Relaxed surfaces of Ta3V6Hg2B16 (R-3m)

Miller indices refer to the conventional cell with roughly a = 3.0 Å, c = 95.6 Å. A slab's termination, or an adsorbate's site, needn't be the most stable one. Unless it was free, the lattice is the bulk crystal's, which may come from another functional.

A (0001) slab (16 B, 2 Hg, 3 Ta and 6 V atoms), relaxed in r2SCAN:
27
Lattice="3.0402 0 0 -1.5201 2.6329 0 0 0 44.0746" pbc="T T F"
Hg 0 0 7.454
V 0 1.755 9.726
B 0 0 11.027
B 1.52 0.878 11.027
Ta 0 1.755 12.722
B 0 0 14.392
B 1.52 0.878 14.395
V 0 1.755 15.912
B 0 0 17.388
B 1.52 0.878 17.388
V 0 1.755 18.875
B 0 0 20.37
B 1.52 0.878 20.37
Ta 0 1.755 22.037
B 0 0 23.705
B 1.52 0.878 23.704
V 0 1.755 25.199
B 0 0 26.687
B 1.52 0.878 26.686
V 0 1.755 28.162
B 0 0 29.68
B 1.52 0.878 29.683
Ta 0 1.755 31.353
B 0 0 33.047
B 1.52 0.878 33.048
V 0 1.755 34.348
Hg 1.52 0.878 36.62

A (0001) slab with O added as an adsorbate (48 B, 6 Hg, 1 O, 9 Ta and 18 V atoms), relaxed in r2SCAN with the first 75 atoms held:
82
Lattice="0 5.2657 0 -4.5603 2.6329 0 0 0 44.0746" pbc="T T F"
Hg 0 0 6.204
Hg -1.52 2.633 6.204
Hg -3.04 5.266 6.204
V -3.04 1.755 8.476
V 0 1.755 8.476
V -1.52 4.388 8.476
B 0 0 9.777
B -1.52 0.878 9.777
B -1.52 2.633 9.777
B -3.04 3.51 9.777
B 0 3.51 9.777
B -3.04 5.266 9.777
Ta -3.04 1.755 11.472
Ta 0 1.755 11.472
Ta -1.52 4.388 11.472
B 0 0 13.142
B -1.52 0.878 13.145
B -1.52 2.633 13.142
B -3.04 3.51 13.145
B 0 3.51 13.145
B -3.04 5.266 13.142
V -3.04 1.755 14.662
V 0 1.755 14.662
V -1.52 4.388 14.662
B 0 0 16.138
B -1.52 0.878 16.138
B -1.52 2.633 16.138
B -3.04 3.51 16.138
B 0 3.51 16.138
B -3.04 5.266 16.138
V -3.04 1.755 17.625
V 0 1.755 17.625
V -1.52 4.388 17.625
B 0 0 19.12
B -1.52 0.878 19.12
B -1.52 2.633 19.12
B -3.04 3.51 19.12
B 0 3.51 19.12
B -3.04 5.266 19.12
Ta -3.04 1.755 20.787
Ta 0 1.755 20.787
Ta -1.52 4.388 20.787
B 0 0 22.455
B -1.52 0.878 22.454
B -1.52 2.633 22.455
B -3.04 3.51 22.454
B 0 3.51 22.454
B -3.04 5.266 22.455
V -3.04 1.755 23.949
V 0 1.755 23.949
V -1.52 4.388 23.949
B 0 0 25.437
B -1.52 0.878 25.436
B -1.52 2.633 25.437
B -3.04 3.51 25.436
B 0 3.51 25.436
B -3.04 5.266 25.437
V -3.04 1.755 26.912
V 0 1.755 26.912
V -1.52 4.388 26.912
B 0 0 28.43
B -1.52 0.878 28.433
B -1.52 2.633 28.43
B -3.04 3.51 28.433
B 0 3.51 28.433
B -3.04 5.266 28.43
Ta -3.04 1.755 30.103
Ta 0 1.755 30.103
Ta -1.52 4.388 30.103
B 0 0 31.797
B -1.52 0.878 31.798
B -1.52 2.633 31.797
B -3.04 3.51 31.798
B 0 3.51 31.798
B -3.04 5.266 31.797
V -3.04 1.755 33.064
V 0 1.755 33.119
V -1.52 4.388 33.119
Hg -1.455 0.84 35.381
Hg -0.065 3.473 35.381
Hg -3.04 3.585 35.381
O -3.04 1.755 36.637

A (0001) slab with O added as an adsorbate (48 B, 6 Hg, 1 O, 9 Ta and 18 V atoms), relaxed in r2SCAN with the first 75 atoms held:
82
Lattice="0 5.2657 0 -4.5603 2.6329 0 0 0 44.0746" pbc="T T F"
Hg 0 0 6.204
Hg -1.52 2.633 6.204
Hg -3.04 5.266 6.204
V -3.04 1.755 8.476
V 0 1.755 8.476
V -1.52 4.388 8.476
B 0 0 9.777
B -1.52 0.878 9.777
B -1.52 2.633 9.777
B -3.04 3.51 9.777
B 0 3.51 9.777
B -3.04 5.266 9.777
Ta -3.04 1.755 11.472
Ta 0 1.755 11.472
Ta -1.52 4.388 11.472
B 0 0 13.142
B -1.52 0.878 13.145
B -1.52 2.633 13.142
B -3.04 3.51 13.145
B 0 3.51 13.145
B -3.04 5.266 13.142
V -3.04 1.755 14.662
V 0 1.755 14.662
V -1.52 4.388 14.662
B 0 0 16.138
B -1.52 0.878 16.138
B -1.52 2.633 16.138
B -3.04 3.51 16.138
B 0 3.51 16.138
B -3.04 5.266 16.138
V -3.04 1.755 17.625
V 0 1.755 17.625
V -1.52 4.388 17.625
B 0 0 19.12
B -1.52 0.878 19.12
B -1.52 2.633 19.12
B -3.04 3.51 19.12
B 0 3.51 19.12
B -3.04 5.266 19.12
Ta -3.04 1.755 20.787
Ta 0 1.755 20.787
Ta -1.52 4.388 20.787
B 0 0 22.455
B -1.52 0.878 22.454
B -1.52 2.633 22.455
B -3.04 3.51 22.454
B 0 3.51 22.454
B -3.04 5.266 22.455
V -3.04 1.755 23.949
V 0 1.755 23.949
V -1.52 4.388 23.949
B 0 0 25.437
B -1.52 0.878 25.436
B -1.52 2.633 25.437
B -3.04 3.51 25.436
B 0 3.51 25.436
B -3.04 5.266 25.437
V -3.04 1.755 26.912
V 0 1.755 26.912
V -1.52 4.388 26.912
B 0 0 28.43
B -1.52 0.878 28.433
B -1.52 2.633 28.43
B -3.04 3.51 28.433
B 0 3.51 28.433
B -3.04 5.266 28.43
Ta -3.04 1.755 30.103
Ta 0 1.755 30.103
Ta -1.52 4.388 30.103
B 0 0 31.797
B -1.52 0.878 31.798
B -1.52 2.633 31.797
B -3.04 3.51 31.798
B 0 3.51 31.798
B -3.04 5.266 31.797
V -3.013 1.74 33.103
V 0 1.786 33.103
V -1.547 4.373 33.103
Hg -1.563 0.902 35.356
Hg -2.996 3.535 35.356
Hg -4.56 6.093 35.356
O -4.56 2.633 36.639

A (0001) slab (48 B, 6 Hg, 9 Ta and 18 V atoms), relaxed in HSE06+D4 with the first 75 atoms held:
81
Lattice="0 5.2657 0 -4.5603 2.6329 0 0 0 44.0746" pbc="T T F"
Hg 0 0 6.204
Hg -1.52 2.633 6.204
Hg -3.04 5.266 6.204
V -3.04 1.755 8.476
V 0 1.755 8.476
V -1.52 4.388 8.476
B 0 0 9.777
B -1.52 0.878 9.777
B -1.52 2.633 9.777
B -3.04 3.51 9.777
B 0 3.51 9.777
B -3.04 5.266 9.777
Ta -3.04 1.755 11.472
Ta 0 1.755 11.472
Ta -1.52 4.388 11.472
B 0 0 13.142
B -1.52 0.878 13.145
B -1.52 2.633 13.142
B -3.04 3.51 13.145
B 0 3.51 13.145
B -3.04 5.266 13.142
V -3.04 1.755 14.662
V 0 1.755 14.662
V -1.52 4.388 14.662
B 0 0 16.138
B -1.52 0.878 16.138
B -1.52 2.633 16.138
B -3.04 3.51 16.138
B 0 3.51 16.138
B -3.04 5.266 16.138
V -3.04 1.755 17.625
V 0 1.755 17.625
V -1.52 4.388 17.625
B 0 0 19.12
B -1.52 0.878 19.12
B -1.52 2.633 19.12
B -3.04 3.51 19.12
B 0 3.51 19.12
B -3.04 5.266 19.12
Ta -3.04 1.755 20.787
Ta 0 1.755 20.787
Ta -1.52 4.388 20.787
B 0 0 22.455
B -1.52 0.878 22.454
B -1.52 2.633 22.455
B -3.04 3.51 22.454
B 0 3.51 22.454
B -3.04 5.266 22.455
V -3.04 1.755 23.949
V 0 1.755 23.949
V -1.52 4.388 23.949
B 0 0 25.437
B -1.52 0.878 25.436
B -1.52 2.633 25.437
B -3.04 3.51 25.436
B 0 3.51 25.436
B -3.04 5.266 25.437
V -3.04 1.755 26.912
V 0 1.755 26.912
V -1.52 4.388 26.912
B 0 0 28.43
B -1.52 0.878 28.433
B -1.52 2.633 28.43
B -3.04 3.51 28.433
B 0 3.51 28.433
B -3.04 5.266 28.43
Ta -3.04 1.755 30.103
Ta 0 1.755 30.103
Ta -1.52 4.388 30.103
B 0 0 31.797
B -1.52 0.878 31.798
B -1.52 2.633 31.797
B -3.04 3.51 31.798
B 0 3.51 31.798
B -3.04 5.266 31.797
V -3.04 1.755 33.066
V 0 1.755 33.066
V -1.52 4.388 33.066
Hg -1.52 0.878 35.289
Hg -3.04 3.51 35.289
Hg 0 3.51 35.289

A (0001) slab with O added as an adsorbate (48 B, 6 Hg, 1 O, 9 Ta and 18 V atoms), relaxed in HSE06+D4 with the first 75 atoms held:
82
Lattice="0 5.2657 0 -4.5603 2.6329 0 0 0 44.0746" pbc="T T F"
Hg 0 0 6.204
Hg -1.52 2.633 6.204
Hg -3.04 5.266 6.204
V -3.04 1.755 8.476
V 0 1.755 8.476
V -1.52 4.388 8.476
B 0 0 9.777
B -1.52 0.878 9.777
B -1.52 2.633 9.777
B -3.04 3.51 9.777
B 0 3.51 9.777
B -3.04 5.266 9.777
Ta -3.04 1.755 11.472
Ta 0 1.755 11.472
Ta -1.52 4.388 11.472
B 0 0 13.142
B -1.52 0.878 13.145
B -1.52 2.633 13.142
B -3.04 3.51 13.145
B 0 3.51 13.145
B -3.04 5.266 13.142
V -3.04 1.755 14.662
V 0 1.755 14.662
V -1.52 4.388 14.662
B 0 0 16.138
B -1.52 0.878 16.138
B -1.52 2.633 16.138
B -3.04 3.51 16.138
B 0 3.51 16.138
B -3.04 5.266 16.138
V -3.04 1.755 17.625
V 0 1.755 17.625
V -1.52 4.388 17.625
B 0 0 19.12
B -1.52 0.878 19.12
B -1.52 2.633 19.12
B -3.04 3.51 19.12
B 0 3.51 19.12
B -3.04 5.266 19.12
Ta -3.04 1.755 20.787
Ta 0 1.755 20.787
Ta -1.52 4.388 20.787
B 0 0 22.455
B -1.52 0.878 22.454
B -1.52 2.633 22.455
B -3.04 3.51 22.454
B 0 3.51 22.454
B -3.04 5.266 22.455
V -3.04 1.755 23.949
V 0 1.755 23.949
V -1.52 4.388 23.949
B 0 0 25.437
B -1.52 0.878 25.436
B -1.52 2.633 25.437
B -3.04 3.51 25.436
B 0 3.51 25.436
B -3.04 5.266 25.437
V -3.04 1.755 26.912
V 0 1.755 26.912
V -1.52 4.388 26.912
B 0 0 28.43
B -1.52 0.878 28.433
B -1.52 2.633 28.43
B -3.04 3.51 28.433
B 0 3.51 28.433
B -3.04 5.266 28.43
Ta -3.04 1.755 30.103
Ta 0 1.755 30.103
Ta -1.52 4.388 30.103
B 0 0 31.797
B -1.52 0.878 31.798
B -1.52 2.633 31.797
B -3.04 3.51 31.798
B 0 3.51 31.798
B -3.04 5.266 31.797
V -3.04 1.755 33.028
V 0 1.755 33.077
V -1.52 4.388 33.077
Hg -1.455 0.84 35.305
Hg -0.065 3.473 35.305
Hg -3.04 3.586 35.305
O -3.04 1.755 36.52
